Relaxed structures from a DFT study of an adlayer of atomic Si on Si-terminated hexagonal MoSi2(10-11)

They can include metastable forms and reference structures, such as a clean host or a free molecule. Learned potentials proposed many of the starting structures, and made any amorphous part.

A slab (Mo18Si56), relaxed in rev-vdW-DF2 with the first 27 atoms held:
74
Lattice="10.3614 0 0 -1.1248 10.3002 0 0 0 22.5" pbc="T T F"
Si 4.466 0.665 6
Si 9.451 2.389 6.018
Si 7.545 4.098 6
Si 2.169 5.822 6.018
Si 0.262 7.532 6
Si 5.248 9.255 6.018
Si 1.502 1.751 6.596
Si 4.58 5.184 6.596
Si 7.659 8.617 6.596
Si 7.383 1.099 7.139
Mo 5.476 2.832 7.148
Si 0.1 4.532 7.139
Mo 8.555 6.265 7.148
Si 3.179 7.965 7.139
Mo 1.273 9.699 7.148
Mo 9.818 0.487 7.717
Mo 2.536 3.92 7.717
Mo 5.614 7.354 7.717
Si 3.408 1.566 8.296
Mo 8.417 3.292 8.287
Si 6.487 4.999 8.296
Mo 1.134 6.726 8.287
Si -0.796 8.433 8.296
Mo 4.213 10.159 8.287
Si 0.491 2.657 8.839
Si 3.57 6.09 8.839
Si 6.649 9.524 8.839
Si 1.399 0.351 9.36
Si 6.364 2.084 9.402
Si 4.468 3.785 9.363
Si 9.445 5.513 9.393
Si 7.556 7.214 9.354
Si 2.16 8.939 9.384
Si 8.75 1.443 9.982
Si 4.589 8.315 10.007
Si 1.472 4.898 10.081
Si 4.291 0.825 10.547
Si 7.357 4.206 10.538
Si 0.082 7.64 10.544
Mo 2.346 2.551 10.586
Mo 5.441 5.954 10.558
Mo 8.519 9.38 10.555
Mo 6.723 0.191 11.14
Mo 9.781 3.64 11.12
Mo 2.536 7.088 11.223
Si 0.241 1.253 11.64
Mo 8.389 6.423 11.642
Mo 5.332 3.017 11.698
Si 3.401 4.648 11.716
Si 6.542 8.134 11.706
Mo 1.086 9.86 11.66
Si 3.483 9.28 12.169
Si 7.767 2.393 12.301
Si 0.389 5.764 12.323
Si 4.595 6.985 12.708
Si 8.687 0.158 12.819
Si 3.351 1.794 12.802
Si 9.43 8.513 12.836
Si 6.308 5.089 12.885
Si 1.152 3.041 13.087
Si 8.788 4.646 13.492
Si 1.392 7.962 13.536
Si 2.72 5.843 13.838
Si 4.96 10.225 13.767
Si 1.038 0.689 13.927
Si 4.199 3.621 14.143
Si 6.109 8.173 14.232
Si 6.113 2.242 14.263
Si 2.187 10.192 14.292
Si 8.313 7.121 14.479
Si 0.707 4.79 14.623
Si 8.381 2.577 14.724
Si 5.045 5.996 14.87
Si 8.416 9.729 14.896

A slab (Mo18Si58), relaxed in rev-vdW-DF2 with the first 27 atoms held:
76
Lattice="10.3614 0 0 -1.1248 10.3002 0 0 0 22.5" pbc="T T F"
Si 4.466 0.665 6
Si 9.451 2.389 6.018
Si 7.545 4.098 6
Si 2.169 5.822 6.018
Si 0.262 7.532 6
Si 5.248 9.255 6.018
Si 1.502 1.751 6.596
Si 4.58 5.184 6.596
Si 7.659 8.617 6.596
Si 7.383 1.099 7.139
Mo 5.476 2.832 7.148
Si 0.1 4.532 7.139
Mo 8.555 6.265 7.148
Si 3.179 7.965 7.139
Mo 1.273 9.699 7.148
Mo 9.818 0.487 7.717
Mo 2.536 3.92 7.717
Mo 5.614 7.354 7.717
Si 3.408 1.566 8.296
Mo 8.417 3.292 8.287
Si 6.487 4.999 8.296
Mo 1.134 6.726 8.287
Si -0.796 8.433 8.296
Mo 4.213 10.159 8.287
Si 0.491 2.657 8.839
Si 3.57 6.09 8.839
Si 6.649 9.524 8.839
Si 7.557 7.228 9.321
Si 1.391 0.354 9.383
Si 6.384 2.08 9.406
Si 4.481 3.775 9.37
Si 9.435 5.494 9.386
Si 2.156 8.94 9.382
Si 8.773 1.433 9.986
Si 1.478 4.878 10.027
Si 4.594 8.293 9.99
Si 4.304 0.795 10.517
Si 0.072 7.633 10.499
Mo 2.394 2.525 10.581
Si 7.39 4.206 10.567
Mo 5.43 5.931 10.575
Mo 8.536 9.379 10.6
Mo 6.715 0.156 11.125
Mo 9.812 3.597 11.215
Mo 2.495 7.071 11.173
Mo 8.374 6.422 11.542
Mo 5.373 2.988 11.733
Si 3.389 4.62 11.729
Si 6.514 8.09 11.742
Mo 1.096 9.87 11.706
Si 0.273 1.254 11.75
Si 3.486 9.238 12.133
Si 7.799 2.337 12.278
Si 0.318 5.823 12.252
Si 4.521 6.932 12.701
Si 8.662 0.084 12.781
Si 3.418 1.724 12.758
Si 9.403 8.336 12.842
Si 1.306 3.392 12.934
Si 6.312 5.116 12.85
Si 1.352 7.982 13.556
Si 2.45 5.864 13.709
Si 4.89 10.182 13.774
Si 1.109 0.759 14.038
Si 9.394 3.749 14.007
Si 8.233 5.766 14.069
Si 4.534 3.59 14.211
Si 6.365 2.14 14.334
Si 5.965 8.143 14.26
Si 2.292 10.103 14.329
Si 4.804 5.989 14.869
Si 8.244 8.103 14.881
Si 9.385 0.245 15.024
Si 2.44 2.577 15.004
Si 1.013 4.578 15.2
Si 8.377 2.371 15.644

A slab (Mo18Si58), relaxed in rev-vdW-DF2 with the first 27 atoms held:
76
Lattice="10.3614 0 0 -1.1248 10.3002 0 0 0 22.5" pbc="T T F"
Si 4.466 0.665 6
Si 9.451 2.389 6.018
Si 7.545 4.098 6
Si 2.169 5.822 6.018
Si 0.262 7.532 6
Si 5.248 9.255 6.018
Si 1.502 1.751 6.596
Si 4.58 5.184 6.596
Si 7.659 8.617 6.596
Si 7.383 1.099 7.139
Mo 5.476 2.832 7.148
Si 0.1 4.532 7.139
Mo 8.555 6.265 7.148
Si 3.179 7.965 7.139
Mo 1.273 9.699 7.148
Mo 9.818 0.487 7.717
Mo 2.536 3.92 7.717
Mo 5.614 7.354 7.717
Si 3.408 1.566 8.296
Mo 8.417 3.292 8.287
Si 6.487 4.999 8.296
Mo 1.134 6.726 8.287
Si -0.796 8.433 8.296
Mo 4.213 10.159 8.287
Si 0.491 2.657 8.839
Si 3.57 6.09 8.839
Si 6.649 9.524 8.839
Si 1.387 0.348 9.377
Si 6.376 2.086 9.394
Si 4.467 3.784 9.359
Si 9.452 5.506 9.389
Si 7.552 7.196 9.371
Si 2.158 8.935 9.401
Si 8.781 1.441 9.995
Si 1.498 4.869 10.003
Si 4.6 8.292 9.988
Si 4.313 0.79 10.526
Si 7.336 4.184 10.539
Mo 5.447 5.928 10.547
Si 0.102 7.65 10.53
Mo 2.372 2.5 10.557
Mo 8.541 9.382 10.6
Mo 6.742 0.203 11.103
Mo 9.784 3.624 11.13
Mo 2.569 7.051 11.256
Mo 5.28 3.008 11.705
Si 3.356 4.659 11.746
Mo 8.397 6.391 11.713
Si 6.512 8.112 11.667
Mo 1.115 9.812 11.691
Si 0.304 1.256 11.796
Si 0.448 5.833 12.239
Si 3.565 9.259 12.171
Si 7.713 2.384 12.332
Si 3.371 1.675 12.731
Si 1.315 3.404 12.72
Si 8.623 0.039 12.764
Si 6.319 5.096 12.845
Si 4.737 7.06 12.798
Si -0.874 8.497 12.823
Si 8.977 4.504 13.436
Si 1.462 8.138 13.721
Si 2.745 6.041 13.815
Si 5.007 10.11 13.773
Si 5.846 2.11 14.149
Si 4.202 3.783 14.196
Si 1.084 1.007 14.333
Si 8.192 7.201 14.31
Si 3.251 0.031 14.475
Si 0.558 5.325 14.696
Si 9.181 0.921 14.94
Si 7.916 2.93 14.88
Si 5.158 5.966 14.907
Si 6.877 9.162 14.907
Si 1.892 3.209 14.975
Si -0.057 7.496 15.564

A slab (Mo18Si58), relaxed in rev-vdW-DF2 with the first 27 atoms held:
76
Lattice="10.3614 0 0 -1.1248 10.3002 0 0 0 22.5" pbc="T T F"
Si 4.466 0.665 6
Si 9.451 2.389 6.018
Si 7.545 4.098 6
Si 2.169 5.822 6.018
Si 0.262 7.532 6
Si 5.248 9.255 6.018
Si 1.502 1.751 6.596
Si 4.58 5.184 6.596
Si 7.659 8.617 6.596
Si 7.383 1.099 7.139
Mo 5.476 2.832 7.148
Si 0.1 4.532 7.139
Mo 8.555 6.265 7.148
Si 3.179 7.965 7.139
Mo 1.273 9.699 7.148
Mo 9.818 0.487 7.717
Mo 2.536 3.92 7.717
Mo 5.614 7.354 7.717
Si 3.408 1.566 8.296
Mo 8.417 3.292 8.287
Si 6.487 4.999 8.296
Mo 1.134 6.726 8.287
Si -0.796 8.433 8.296
Mo 4.213 10.159 8.287
Si 0.491 2.657 8.839
Si 3.57 6.09 8.839
Si 6.649 9.524 8.839
Si 1.384 0.361 9.346
Si 6.383 2.077 9.407
Si 4.466 3.782 9.363
Si 9.444 5.514 9.404
Si 7.563 7.212 9.386
Si 2.149 8.939 9.388
Si 8.788 1.436 10.019
Si 1.489 4.867 9.989
Si 4.582 8.314 10.002
Si 4.304 0.776 10.508
Mo 2.378 2.515 10.517
Si 7.354 4.209 10.548
Si 0.079 7.66 10.547
Mo 5.436 5.954 10.569
Mo 8.541 9.381 10.644
Mo 6.732 0.18 11.126
Mo 9.788 3.614 11.161
Mo 2.521 7.027 11.175
Mo 1.119 9.876 11.583
Mo 5.302 3.021 11.728
Si 3.319 4.652 11.731
Mo 8.421 6.38 11.694
Si 6.494 8.074 11.744
Si 0.335 1.256 11.848
Si 3.484 9.281 12.186
Si 7.743 2.353 12.264
Si 0.475 5.839 12.266
Si 3.357 1.676 12.689
Si 1.375 3.435 12.73
Si 4.478 6.973 12.729
Si 8.584 0.016 12.824
Si 6.249 5.106 12.795
Si 9.293 8.374 12.994
Si 9.155 4.452 13.498
Si 1.197 8.521 13.704
Si 4.843 10.287 13.796
Si 2.229 6.515 13.961
Si 4.147 3.787 14.14
Si 6.036 2.366 14.252
Si 6.111 8.254 14.29
Si 0.945 1.384 14.361
Si 7.524 6.134 14.478
Si 3.034 0.262 14.557
Si 9.015 1.421 14.752
Si 4.518 6.103 14.921
Si 1.906 3.42 15.034
Si 0.454 5.34 15.037
Si 8.157 9.323 14.984
Si 7.874 3.504 15.339

A slab (Mo18Si58), relaxed in rev-vdW-DF2 with the first 27 atoms held:
76
Lattice="10.3614 0 0 -1.1248 10.3002 0 0 0 22.5" pbc="T T F"
Si 4.466 0.665 6
Si 9.451 2.389 6.018
Si 7.545 4.098 6
Si 2.169 5.822 6.018
Si 0.262 7.532 6
Si 5.248 9.255 6.018
Si 1.502 1.751 6.596
Si 4.58 5.184 6.596
Si 7.659 8.617 6.596
Si 7.383 1.099 7.139
Mo 5.476 2.832 7.148
Si 0.1 4.532 7.139
Mo 8.555 6.265 7.148
Si 3.179 7.965 7.139
Mo 1.273 9.699 7.148
Mo 9.818 0.487 7.717
Mo 2.536 3.92 7.717
Mo 5.614 7.354 7.717
Si 3.408 1.566 8.296
Mo 8.417 3.292 8.287
Si 6.487 4.999 8.296
Mo 1.134 6.726 8.287
Si -0.796 8.433 8.296
Mo 4.213 10.159 8.287
Si 0.491 2.657 8.839
Si 3.57 6.09 8.839
Si 6.649 9.524 8.839
Si 4.493 3.77 9.348
Si 1.387 0.356 9.364
Si 6.386 2.076 9.404
Si 9.431 5.513 9.401
Si 7.56 7.224 9.37
Si 2.152 8.94 9.382
Si 8.782 1.436 10.002
Si 1.475 4.857 9.982
Si 4.591 8.299 9.992
Si 4.306 0.8 10.518
Mo 2.392 2.501 10.549
Si 0.082 7.626 10.524
Mo 8.525 9.402 10.537
Si 7.391 4.232 10.56
Mo 5.441 5.965 10.576
Mo 6.718 0.17 11.135
Mo 9.823 3.599 11.2
Mo 2.506 7.044 11.2
Si 3.403 4.631 11.618
Mo 5.33 3.002 11.709
Mo 8.43 6.447 11.671
Mo 1.099 9.847 11.67
Si 0.265 1.222 11.797
Si 6.523 8.108 11.755
Si 3.506 9.226 12.1
Si 7.718 2.359 12.295
Si 0.407 5.74 12.285
Si 9.403 8.664 12.71
Si 3.388 1.732 12.784
Si 1.414 3.425 12.758
Si 6.253 5.09 12.756
Si 8.602 0.099 12.895
Si 4.554 6.959 12.882
Si 1.495 8.001 13.48
Si 2.599 5.677 13.685
Si 9.331 3.718 13.801
Si 4.846 10.115 13.802
Si 1.089 0.582 14.124
Si 4.428 3.75 14.227
Si 6.136 2.102 14.277
Si 6.295 8.271 14.256
Si 2.267 10.083 14.338
Si 7.854 5.503 14.396
Si -0.668 7.028 14.391
Si 8.443 1.748 14.786
Si 2.162 2.711 14.896
Si 0.695 4.996 15.049
Si 5.499 5.982 15.037
Si 8.565 9.336 14.954

A slab (Mo18Si60), relaxed in rev-vdW-DF2 with the first 27 atoms held:
78
Lattice="10.3614 0 0 -1.1248 10.3002 0 0 0 22.5" pbc="T T F"
Si 4.466 0.665 6
Si 9.451 2.389 6.018
Si 7.545 4.098 6
Si 2.169 5.822 6.018
Si 0.262 7.532 6
Si 5.248 9.255 6.018
Si 1.502 1.751 6.596
Si 4.58 5.184 6.596
Si 7.659 8.617 6.596
Si 7.383 1.099 7.139
Mo 5.476 2.832 7.148
Si 0.1 4.532 7.139
Mo 8.555 6.265 7.148
Si 3.179 7.965 7.139
Mo 1.273 9.699 7.148
Mo 9.818 0.487 7.717
Mo 2.536 3.92 7.717
Mo 5.614 7.354 7.717
Si 3.408 1.566 8.296
Mo 8.417 3.292 8.287
Si 6.487 4.999 8.296
Mo 1.134 6.726 8.287
Si -0.796 8.433 8.296
Mo 4.213 10.159 8.287
Si 0.491 2.657 8.839
Si 3.57 6.09 8.839
Si 6.649 9.524 8.839
Si 4.469 3.797 9.347
Si 1.401 0.337 9.37
Si 6.352 2.075 9.381
Si 9.448 5.497 9.382
Si 7.547 7.212 9.352
Si 2.175 8.943 9.375
Si 8.776 1.425 9.981
Si 1.506 4.855 10.011
Si 4.596 8.279 9.971
Si 4.292 0.805 10.541
Si 7.364 4.236 10.516
Si 0.077 7.638 10.488
Mo 2.351 2.508 10.624
Mo 5.433 5.949 10.617
Mo 8.556 9.374 10.57
Mo 2.512 7.089 11.109
Mo 6.734 0.137 11.169
Mo 9.786 3.625 11.244
Mo 5.322 3.006 11.627
Si 0.336 1.18 11.663
Mo 8.377 6.425 11.675
Si 3.384 4.662 11.791
Si 6.443 8.058 11.763
Mo 1.141 9.832 11.751
Si 7.611 2.33 12.113
Si 3.557 9.217 12.117
Si 0.486 5.844 12.222
Si 3.43 1.762 12.834
Si 6.356 5.052 12.829
Si -0.859 8.486 12.786
Si 7.54 10.285 12.813
Si 1.395 3.456 12.884
Si 4.261 6.774 12.908
Si 9.459 2.224 13.521
Si 1.645 7.747 13.47
Si 9.02 4.893 13.573
Si 6.036 0.188 13.736
Si 7.71 7.311 14.097
Si 1.255 0.26 14.174
Si 5.889 2.555 14.181
Si 2.927 4.969 14.275
Si 2.441 9.878 14.305
Si 5.483 8.287 14.352
Si 0.713 5.898 14.758
Si 8.388 9.509 14.91
Si 3.567 2.8 15.014
Si 1.165 2.486 15.118
Si 7.717 3.696 15.239
Si 6.406 5.657 15.178
Si 4.236 6.645 15.569
Si 9.302 1.99 15.916

A slab (Mo18Si60), relaxed in rev-vdW-DF2 with the first 27 atoms held:
78
Lattice="10.3614 0 0 -1.1248 10.3002 0 0 0 22.5" pbc="T T F"
Si 4.466 0.665 6
Si 9.451 2.389 6.018
Si 7.545 4.098 6
Si 2.169 5.822 6.018
Si 0.262 7.532 6
Si 5.248 9.255 6.018
Si 1.502 1.751 6.596
Si 4.58 5.184 6.596
Si 7.659 8.617 6.596
Si 7.383 1.099 7.139
Mo 5.476 2.832 7.148
Si 0.1 4.532 7.139
Mo 8.555 6.265 7.148
Si 3.179 7.965 7.139
Mo 1.273 9.699 7.148
Mo 9.818 0.487 7.717
Mo 2.536 3.92 7.717
Mo 5.614 7.354 7.717
Si 3.408 1.566 8.296
Mo 8.417 3.292 8.287
Si 6.487 4.999 8.296
Mo 1.134 6.726 8.287
Si -0.796 8.433 8.296
Mo 4.213 10.159 8.287
Si 0.491 2.657 8.839
Si 3.57 6.09 8.839
Si 6.649 9.524 8.839
Si 4.478 3.783 9.345
Si 1.39 0.342 9.394
Si 6.38 2.086 9.373
Si 9.446 5.509 9.396
Si 7.538 7.212 9.39
Si 2.168 8.925 9.409
Si 8.804 1.441 9.996
Si 1.497 4.867 10.027
Si 4.595 8.312 10.01
Si 4.279 0.765 10.489
Si 7.357 4.205 10.518
Mo 5.453 5.95 10.531
Si 0.083 7.65 10.521
Mo 2.341 2.495 10.625
Mo 8.533 9.393 10.602
Mo 6.696 0.238 11.1
Mo 9.788 3.639 11.168
Mo 2.531 7.017 11.224
Mo 5.306 2.998 11.625
Si 3.378 4.592 11.717
Mo 8.386 6.418 11.728
Mo 1.174 9.823 11.708
Si 6.53 8.208 11.818
Si 0.308 1.232 11.889
Si 7.762 2.381 12.215
Si 0.405 5.834 12.24
Si 3.624 9.247 12.275
Si 4.637 7.013 12.698
Si 8.553 0.076 12.807
Si 3.344 1.682 12.784
Si 6.351 5.184 12.778
Si -0.879 8.586 12.817
Si 1.262 3.396 12.895
Si 5.799 1.052 13.422
Si 8.934 4.505 13.516
Si 1.548 7.944 13.557
Si 2.806 5.653 13.787
Si 5.249 3.636 14.267
Si 0.399 1.045 14.424
Si 8.357 7.274 14.386
Si 1.39 10.241 14.419
Si 6.545 8.84 14.512
Si 7.46 2.699 14.613
Si 0.57 5.481 14.749
Si 4.107 8.655 14.66
Si 5.02 6.08 14.888
Si 3.314 2.508 15.024
Si 8.563 0.655 15.227
Si 1.042 3.174 15.315
Si 4.631 0.553 15.587
Si 0.117 7.667 15.582

A slab (Mo18Si60), relaxed in rev-vdW-DF2 with the first 27 atoms held:
78
Lattice="10.3614 0 0 -1.1248 10.3002 0 0 0 22.5" pbc="T T F"
Si 4.466 0.665 6
Si 9.451 2.389 6.018
Si 7.545 4.098 6
Si 2.169 5.822 6.018
Si 0.262 7.532 6
Si 5.248 9.255 6.018
Si 1.502 1.751 6.596
Si 4.58 5.184 6.596
Si 7.659 8.617 6.596
Si 7.383 1.099 7.139
Mo 5.476 2.832 7.148
Si 0.1 4.532 7.139
Mo 8.555 6.265 7.148
Si 3.179 7.965 7.139
Mo 1.273 9.699 7.148
Mo 9.818 0.487 7.717
Mo 2.536 3.92 7.717
Mo 5.614 7.354 7.717
Si 3.408 1.566 8.296
Mo 8.417 3.292 8.287
Si 6.487 4.999 8.296
Mo 1.134 6.726 8.287
Si -0.796 8.433 8.296
Mo 4.213 10.159 8.287
Si 0.491 2.657 8.839
Si 3.57 6.09 8.839
Si 6.649 9.524 8.839
Si 4.494 3.766 9.336
Si 1.381 0.349 9.37
Si 6.394 2.092 9.38
Si 9.425 5.507 9.415
Si 7.54 7.224 9.384
Si 2.148 8.924 9.395
Si 8.788 1.446 10.018
Si 1.465 4.879 10.014
Si 4.597 8.304 9.991
Si 4.281 0.758 10.473
Mo 5.426 5.942 10.526
Mo 2.394 2.506 10.561
Si 7.396 4.238 10.565
Si 0.046 7.646 10.553
Mo 8.511 9.409 10.587
Mo 6.698 0.243 11.122
Mo 9.853 3.59 11.238
Mo 2.49 7.037 11.219
Si 3.417 4.643 11.567
Si 0.312 1.214 11.718
Mo 5.314 2.991 11.655
Mo 8.348 6.483 11.689
Mo 1.113 9.864 11.706
Si 6.492 8.188 11.831
Si 3.557 9.225 12.204
Si 7.725 2.418 12.299
Si 0.316 5.821 12.293
Si 6.186 5.11 12.75
Si 4.619 7.082 12.708
Si 3.365 1.661 12.777
Si 1.528 3.398 12.807
Si -0.918 8.763 12.839
Si 8.464 0.001 12.947
Si 5.743 0.84 13.413
Si 2.647 5.669 13.598
Si 1.637 8.114 13.581
Si 9.588 3.683 13.819
Si 4.631 3.584 14.264
Si 8.553 7.121 14.417
Si 2.349 0.256 14.488
Si 7.753 4.971 14.459
Si 9.11 1.566 14.734
Si 6.863 2.48 14.701
Si 0.62 5.433 14.735
Si 3.432 9.361 14.679
Si 4.814 5.969 14.78
Si 6.893 8.763 14.767
Si 2.42 2.668 14.921
Si 9.218 9.818 15.069
Si 0.238 7.612 15.63
Si 4.987 8.133 16.091

A slab (Mo18Si60), relaxed in rev-vdW-DF2 with the first 27 atoms held:
78
Lattice="10.3614 0 0 -1.1248 10.3002 0 0 0 22.5" pbc="T T F"
Si 4.466 0.665 6
Si 9.451 2.389 6.018
Si 7.545 4.098 6
Si 2.169 5.822 6.018
Si 0.262 7.532 6
Si 5.248 9.255 6.018
Si 1.502 1.751 6.596
Si 4.58 5.184 6.596
Si 7.659 8.617 6.596
Si 7.383 1.099 7.139
Mo 5.476 2.832 7.148
Si 0.1 4.532 7.139
Mo 8.555 6.265 7.148
Si 3.179 7.965 7.139
Mo 1.273 9.699 7.148
Mo 9.818 0.487 7.717
Mo 2.536 3.92 7.717
Mo 5.614 7.354 7.717
Si 3.408 1.566 8.296
Mo 8.417 3.292 8.287
Si 6.487 4.999 8.296
Mo 1.134 6.726 8.287
Si -0.796 8.433 8.296
Mo 4.213 10.159 8.287
Si 0.491 2.657 8.839
Si 3.57 6.09 8.839
Si 6.649 9.524 8.839
Si 1.381 0.354 9.367
Si 6.371 2.064 9.376
Si 4.462 3.782 9.35
Si 9.465 5.513 9.389
Si 7.557 7.198 9.36
Si 2.15 8.939 9.413
Si 8.779 1.434 9.994
Si 1.511 4.873 10
Si 4.558 8.323 10.049
Si 4.256 0.751 10.514
Si 7.356 4.201 10.499
Mo 2.336 2.509 10.563
Mo 5.44 5.95 10.608
Si 0.097 7.669 10.562
Mo 8.496 9.382 10.581
Mo 9.821 3.627 11.149
Mo 6.716 0.26 11.16
Mo 2.565 7.034 11.227
Mo 5.266 2.989 11.606
Mo 8.408 6.368 11.667
Si 6.495 8.121 11.651
Mo 1.056 9.882 11.657
Si 0.239 1.256 11.775
Si 3.317 4.623 11.751
Si 7.765 2.421 12.205
Si 0.487 5.864 12.237
Si 3.469 9.347 12.375
Si 3.287 1.59 12.753
Si 6.431 4.982 12.782
Si 1.338 3.399 12.853
Si 4.521 6.811 12.926
Si 9.327 8.436 12.857
Si 7.421 10.179 12.952
Si 5.977 1.174 13.446
Si 9.07 4.519 13.462
Si 2.086 7.014 13.807
Si 4.706 3.432 14.063
Si 6.067 8.295 14.093
Si 1.073 1.004 14.164
Si 7.883 6.802 14.296
Si 0.885 9.078 14.285
Si 7.744 2.839 14.624
Si 0.312 5.718 14.838
Si 3.257 10.045 14.766
Si 2.18 4.25 14.973
Si 9.078 0.874 15.081
Si 4.06 5.744 15.065
Si 3.122 1.918 15.159
Si 6.516 4.902 15.238
Si 5.572 10.133 15.513
Si -0.7 7.764 15.677
